Relaxed structures from a DFT study of the aqueous equilibrium [In(H2O)6]³⁺ + C3H6NO2⁻ ⇌ [In(C3H6NO2)(H2O)4]²⁺ + 2 H2O; ligand, in any protonation state: L-alaninate

They can include metastable forms and fragments. Learned potentials proposed many of the starting structures.

A dissolved species (3 C, 16 H, 1 In, 1 N and 7 O atoms, charge +2, singlet), relaxed in B3LYP-D4 in a continuum of water:
28
pbc="F F F"
In -1.614 1.262 -0.31
N 3.291 -1.123 0.915
C 2.054 -1.281 0.091
C 1.415 -2.642 0.347
C 1.111 -0.111 0.38
O 1.43 0.741 1.226
O 0.04 -0.128 -0.316
H 3.088 -1.197 1.922
H 3.979 -1.852 0.681
H 2.369 -1.199 -0.96
H 0.546 -2.765 -0.312
H 2.135 -3.444 0.129
H 1.083 -2.728 1.393
O -0.417 2.33 -1.912
O -2.44 -0.027 1.369
O -2.481 -0.21 -1.803
O -0.515 2.499 1.192
O -3.205 2.549 -0.391
H 3.738 -0.208 0.761
H 0.299 1.947 1.386
H 0.206 1.763 -2.398
H -0.951 2.781 -2.589
H -2.054 -0.919 1.412
H -3.404 -0.157 1.342
H -1.831 -0.822 -2.189
H -2.932 0.205 -2.558
H -0.991 2.611 2.032
H -3.951 2.124 -0.84

A dissolved species (3 C, 14 H, 1 In, 1 N and 6 O atoms, charge +2, singlet), relaxed in B3LYP-D4 in a continuum of water:
25
pbc="F F F"
In -0.62 -0.648 0.442
N -0.117 1.38 -0.333
C 0.767 1.254 -1.523
C 2.23 1.485 -1.138
C 0.616 -0.123 -2.204
O 0.116 -1.099 -1.518
O 1.016 -0.248 -3.364
H -1.001 1.83 -0.589
H 0.312 1.977 0.381
H 0.463 2.004 -2.267
H 2.348 2.49 -0.705
H 2.567 0.741 -0.4
H 2.87 1.412 -2.028
O -2.75 -0.602 -0.249
O -1.066 -2.766 0.876
O -1.445 -0.021 2.407
O 1.299 -1.101 1.493
H -3.31 0.047 0.212
H -2.857 -0.421 -1.2
H -2.006 -2.972 1.021
H -0.581 -3.144 1.631
H -1.366 -0.687 3.114
H -1.065 0.799 2.769
H 1.491 -0.522 2.252
H 2.087 -1.064 0.922

A dissolved species (3 C, 16 H, 1 In, 1 N and 7 O atoms, charge +2, singlet), relaxed in B3LYP-D4 in a continuum of water:
28
pbc="F F F"
In -0.236 0.204 0.783
N 0.789 -1.14 -0.687
C 1.435 -0.337 -1.752
C 0.456 -0.092 -2.902
C 1.927 1.008 -1.184
O 1.343 1.457 -0.13
O 2.827 1.611 -1.785
H 0.154 -1.836 -1.089
H 1.494 -1.664 -0.159
H 2.319 -0.875 -2.125
H 0.139 -1.052 -3.335
H -0.435 0.449 -2.548
H 0.94 0.502 -3.69
O -1.341 1.912 -0.312
O -0.529 -1.692 2.119
O 1.425 0.259 2.371
O -2.27 -0.614 0.105
O -1.266 1.2 2.479
H -2.159 2.248 0.091
H -2.232 1.263 2.382
H 2.294 0.477 1.994
H -2.344 -1.582 0.15
H -0.521 -2.545 1.65
H -0.761 2.683 -0.429
H -1.364 -1.683 2.618
H 1.533 -0.588 2.836
H -1.106 0.799 3.351
H -2.513 -0.373 -0.805

A dissolved species (3 C, 18 H, 1 In, 1 N and 8 O atoms, charge +2, singlet), relaxed in B3LYP-D4 in a continuum of water:
31
pbc="F F F"
In 0.212 1.763 -0.393
N 0.852 -2.598 1.194
C -0.283 -2.646 0.22
C -1.52 -3.243 0.883
C -0.542 -1.25 -0.352
O 0.183 -0.312 0.134
O -1.416 -1.133 -1.223
H 1.082 -3.543 1.529
H 0.622 -2.021 2.016
H 0.052 -3.283 -0.612
H -1.862 -2.608 1.715
H -2.326 -3.323 0.142
H -1.295 -4.25 1.264
O 1.06 1.145 -2.508
O 0.81 2.128 1.85
O -1.661 1.458 -1.765
O 2.565 1.397 -0.256
O 0.437 3.767 -0.745
O -1.737 1.988 0.924
H 0.253 3.952 -1.678
H 0.591 0.401 -2.921
H 1.708 2.479 1.969
H -1.514 1.707 -2.691
H 3.069 2.204 -0.06
H -2.523 1.867 0.365
H -1.818 1.325 1.63
H 1.701 -2.199 0.772
H 1.976 0.843 -2.385
H 2.822 0.759 0.43
H 0.226 2.762 2.299
H -1.728 0.464 -1.745

A dissolved species (3 C, 14 H, 1 In, 1 N and 6 O atoms, charge +2, singlet), relaxed in B3LYP-D4 in a continuum of water:
25
pbc="F F F"
In -0.614 -0.613 0.456
N -0.113 1.407 -0.342
C 0.768 1.263 -1.532
C 2.237 1.452 -1.142
C 0.584 -0.11 -2.211
O 0.084 -1.079 -1.515
O 0.959 -0.24 -3.38
H -0.997 1.854 -0.603
H 0.318 2.014 0.362
H 0.485 2.023 -2.274
H 2.382 2.451 -0.705
H 2.549 0.695 -0.406
H 2.876 1.364 -2.031
O -2.764 -0.587 -0.168
O -1.01 -2.744 0.885
O -1.422 0.047 2.415
O 1.313 -1.019 1.514
H -3.265 0.188 0.143
H -2.898 -0.623 -1.131
H -1.951 -2.973 0.991
H -0.554 -3.092 1.672
H -1.852 -0.66 2.928
H -0.77 0.453 3.014
H 1.584 -0.328 2.144
H 2.072 -1.145 0.917

A dissolved species (3 C, 14 H, 1 In, 1 N and 6 O atoms, charge +2, singlet), relaxed in B3LYP-D4 in a continuum of water:
25
pbc="F F F"
In -0.629 -0.636 0.433
N -0.145 1.397 -0.346
C 0.776 1.267 -1.507
C 2.23 1.436 -1.06
C 0.604 -0.094 -2.212
O 0.091 -1.073 -1.539
O 1.003 -0.208 -3.374
H -1.03 1.825 -0.637
H 0.252 2.015 0.369
H 0.525 2.041 -2.246
H 2.367 2.426 -0.599
H 2.508 0.662 -0.328
H 2.901 1.359 -1.926
O -2.763 -0.641 -0.235
O -1.003 -2.765 0.874
O -1.458 -0.009 2.396
O 1.299 -1.023 1.501
H -3.334 -0.001 0.225
H -2.889 -0.478 -1.187
H -1.942 -3.011 0.948
H -0.568 -3.101 1.677
H -1.358 -0.666 3.109
H -1.098 0.824 2.748
H 1.635 -0.259 2.003
H 2.027 -1.288 0.912

A dissolved species with 12 outer waters (3 C, 40 H, 1 In, 1 N and 19 O atoms, charge +2, singlet), relaxed in B3LYP-D4 in a continuum of water:
64
pbc="F F F"
In -0.609 0.533 0.232
N 4.558 -1.082 1.192
C 3.289 -1.664 0.672
C 3.065 -3.073 1.211
C 2.137 -0.726 1.047
O 2.253 0.007 2.048
O 1.12 -0.807 0.283
H 4.514 -0.934 2.208
H 5.355 -1.701 0.995
H 3.376 -1.685 -0.421
H 2.162 -3.499 0.754
H 3.919 -3.716 0.951
H 2.942 -3.063 2.305
O 0.841 1.997 -0.604
O -1.689 -1.139 1.223
O -1.06 -0.307 -1.779
O -0.038 1.37 2.205
O -2.232 1.867 0.056
H 4.732 -0.151 0.723
H 0.826 0.919 2.397
H 1.507 1.619 -1.248
H 0.351 2.744 -1.03
H -1.366 -2.04 0.968
H -2.673 -1.129 1.085
H -0.728 -1.237 -1.905
H -2.05 -0.331 -1.875
H -0.689 1.16 2.937
H -2.835 1.512 -0.619
O -0.998 3.874 -1.257
H -1.572 3.205 -0.788
H -1.335 3.907 -2.165
O -4.331 -0.816 0.855
H -4.353 0.02 1.396
H -4.996 -1.413 1.231
O -3.736 -0.094 -1.73
H -4.081 -0.442 -0.875
H -4.348 -0.399 -2.416
O 4.719 1.258 -0.263
H 4.458 2.031 0.26
H 4.001 1.15 -0.939
O 2.418 -1.713 -2.744
H 1.564 -2.117 -2.465
H 2.464 -1.862 -3.7
O 2.731 0.928 -2.113
H 2.589 -0.023 -2.352
H 2.928 1.4 -2.957
O -1.957 0.979 4.012
H -2.72 1.154 3.399
H -2.057 0.055 4.286
O -0.04 -2.775 -2.002
H -0.235 -3.171 -1.118
H -0.434 -3.374 -2.655
O -5.701 3.516 2.524
H -6.535 3.349 2.057
H -5.403 4.375 2.183
O -0.753 -3.606 0.521
H -0.051 -3.912 1.119
H -1.428 -4.303 0.546
O -3.843 1.487 2.138
H -4.49 2.221 2.247
H -3.241 1.737 1.376
O 3.299 2.257 -4.46
H 3.962 2.956 -4.339
H 2.526 2.717 -4.824

A dissolved species with 12 outer waters (3 C, 38 H, 1 In, 1 N and 18 O atoms, charge +2, singlet), relaxed in B3LYP-D4 in a continuum of water:
61
pbc="F F F"
In 0.695 -0.236 -1.177
N 0.982 1.957 -1.557
C 1.959 2.161 -2.654
C 3.352 2.457 -2.091
C 2.026 0.936 -3.593
O 1.608 -0.199 -3.153
O 2.518 1.093 -4.719
H 0.061 2.311 -1.835
H 1.247 2.493 -0.717
H 1.631 3.008 -3.274
H 3.324 3.375 -1.486
H 3.702 1.628 -1.458
H 4.068 2.603 -2.911
O -1.306 -0.091 -2.134
O 0.303 -2.39 -1.201
O -0.072 0.098 0.886
O 2.694 -0.501 -0.247
H -1.908 -0.837 -1.889
H -1.777 0.78 -1.994
H -0.67 -2.556 -1.305
H 0.553 -2.887 -0.363
H -0.424 -0.704 1.377
H 0.685 0.45 1.431
H 2.726 0.061 0.565
H 2.938 -1.429 0.049
O 3.333 -2.938 0.551
H 2.46 -3.279 0.865
H 3.908 -2.927 1.331
O -0.853 4.273 2.117
H -1.225 5.12 1.824
H -0.834 4.33 3.087
O -3.476 -2.015 1.094
H -4.169 -2.601 1.435
H -3.826 -1.086 1.187
O -2.048 2.039 0.965
H -1.691 2.826 1.434
H -1.321 1.374 0.965
O 1.537 3.54 0.925
H 0.722 3.877 1.365
H 2.16 4.282 0.91
O -1.029 -1.984 2.211
H -1.965 -2.065 1.886
H -1.086 -1.834 3.167
O 2.18 1.125 1.888
H 2.491 1.12 2.805
H 2.047 2.075 1.629
O -2.412 -2.416 -1.367
H -2.874 -2.343 -0.492
H -2.973 -2.965 -1.935
O -4.297 0.537 1.381
H -3.519 1.137 1.267
H -4.93 0.811 0.7
O 0.783 -3.671 1.059
H 0.471 -4.608 1.028
H 0.133 -3.165 1.601
O 0.003 -6.291 0.88
H -0.808 -6.41 0.36
H -0.188 -6.72 1.73
O -2.236 2.348 -1.707
H -3.134 2.583 -1.983
H -2.248 2.338 -0.714

A dissolved species with 12 outer waters (3 C, 42 H, 1 In, 1 N and 20 O atoms, charge +2, singlet), relaxed in B3LYP-D4 in a continuum of water:
67
pbc="F F F"
In -0.626 0.519 -0.026
N 0.424 -3.649 1.648
C -0.644 -3.917 0.646
C -1.87 -4.539 1.311
C -0.994 -2.619 -0.085
O -0.501 -1.564 0.429
O -1.719 -2.679 -1.097
H 0.697 -4.518 2.121
H 0.113 -2.96 2.377
H -0.225 -4.61 -0.099
H -2.309 -3.848 2.046
H -2.625 -4.774 0.548
H -1.588 -5.473 1.82
O 0.253 0.395 -2.201
O -0.172 0.834 2.266
O -2.384 -0.044 -1.47
O 1.713 0.303 0.233
O -0.613 2.588 -0.28
O -2.668 0.456 1.123
H -0.656 2.791 -1.227
H 0.119 -0.507 -2.608
H 0.708 1.256 2.426
H -2.31 0.387 -2.352
H 2.084 0.839 0.973
H -3.351 0.928 0.582
H -2.673 0.943 1.974
H 1.273 -3.241 1.192
H 1.226 0.549 -2.278
H 1.998 -0.634 0.388
H -0.834 1.424 2.706
H -2.268 -1.016 -1.589
O -1.792 1.538 -3.651
H -1.831 1.195 -4.557
H -0.897 1.299 -3.324
O -2.238 2.305 3.154
H -2.513 2.603 4.032
H -2.403 3.044 2.517
O 2.666 -2.283 -2.342
H 2.913 -1.329 -2.428
H 3.355 -2.781 -2.807
O -0.347 -1.675 3.53
H 0.189 -1.622 4.336
H -0.258 -0.793 3.103
O 0.055 -2.056 -3.271
H -0.56 -2.465 -2.632
H 0.958 -2.313 -2.974
O 2.979 0.432 -2.226
H 3.597 1.128 -2.555
H 2.862 0.567 -1.264
O -4.466 2.147 -0.073
H -4.436 2.168 -1.041
H -3.892 2.896 0.217
O 4.674 2.324 -3.267
H 4.278 3.21 -3.304
H 5.497 2.447 -2.769
O 2.257 2.016 2.252
H 2.971 2.175 2.886
H 2.045 2.879 1.801
O 2.559 -2.301 0.383
H 2.65 -2.416 -0.597
H 3.45 -2.429 0.744
O -2.571 3.86 0.963
H -1.805 3.44 0.466
H -2.479 4.818 0.856
O 1.377 4.048 0.759
H 0.625 3.52 0.364
H 0.953 4.786 1.222

A dissolved species with 12 outer waters (3 C, 42 H, 1 In, 1 N and 20 O atoms, charge +2, singlet), relaxed in B3LYP-D4 in a continuum of water:
67
pbc="F F F"
In -0.185 1.264 -1.356
N 2.285 -2.443 0.611
C 3.112 -1.265 0.184
C 3.792 -1.55 -1.142
C 2.18 -0.036 0.179
O 1.887 0.485 1.279
O 1.741 0.342 -0.951
H 1.518 -2.659 -0.075
H 2.878 -3.278 0.687
H 3.851 -1.106 0.98
H 4.402 -0.685 -1.438
H 4.453 -2.424 -1.044
H 3.054 -1.747 -1.933
O 0.556 1.69 -3.551
O -1.057 -0.434 -0.091
O -0.262 -0.74 -2.693
O -0.212 2.14 0.782
O -2.086 1.84 -1.992
H 1.844 -2.28 1.546
H 0.563 1.67 1.173
H 0.529 0.832 -4.004
H -0.149 2.248 -3.978
H -1.088 -0.388 0.876
H -1.967 -0.697 -0.368
H -0.138 -1.555 -2.148
H -1.179 -0.79 -3.051
H -0.991 1.87 1.342
H -2.724 1.841 -1.252
O 0.764 3.347 -1.471
H 1.246 3.744 -0.689
H 1.361 3.428 -2.231
O 1.048 -1.533 3.022
H 1.375 -0.662 2.721
H 1.435 -1.691 3.918
O 2.064 -2.09 5.508
H 1.706 -1.52 6.208
H 3.026 -1.981 5.575
O -1.623 -1.443 2.614
H -2.121 -1.698 3.405
H -0.664 -1.507 2.869
O -3.985 1.258 0.139
H -4.917 1.519 0.174
H -3.98 0.313 -0.13
O -2.044 -3.268 0.519
H -1.9 -2.686 1.304
H -2.254 -4.145 0.876
O 0.144 -3.009 -1.148
H -0.642 -3.16 -0.564
H 0.263 -3.833 -1.644
O -2.897 -0.351 -3.294
H -3.333 -0.186 -4.142
H -2.688 0.543 -2.892
O -3.56 -1.318 -0.804
H -3.431 -1.241 -1.775
H -3.234 -2.195 -0.512
O -2.309 1.381 2.319
H -2.998 1.336 1.614
H -2.13 0.447 2.551
O -1.567 3.227 -4.199
H -2.136 2.934 -4.926
H -1.944 2.806 -3.379
O 2.092 4.545 0.5
H 1.487 5.089 1.026
H 2.509 3.921 1.148
O 3.295 2.74 2.169
H 2.834 1.905 1.944
H 3.102 2.886 3.108
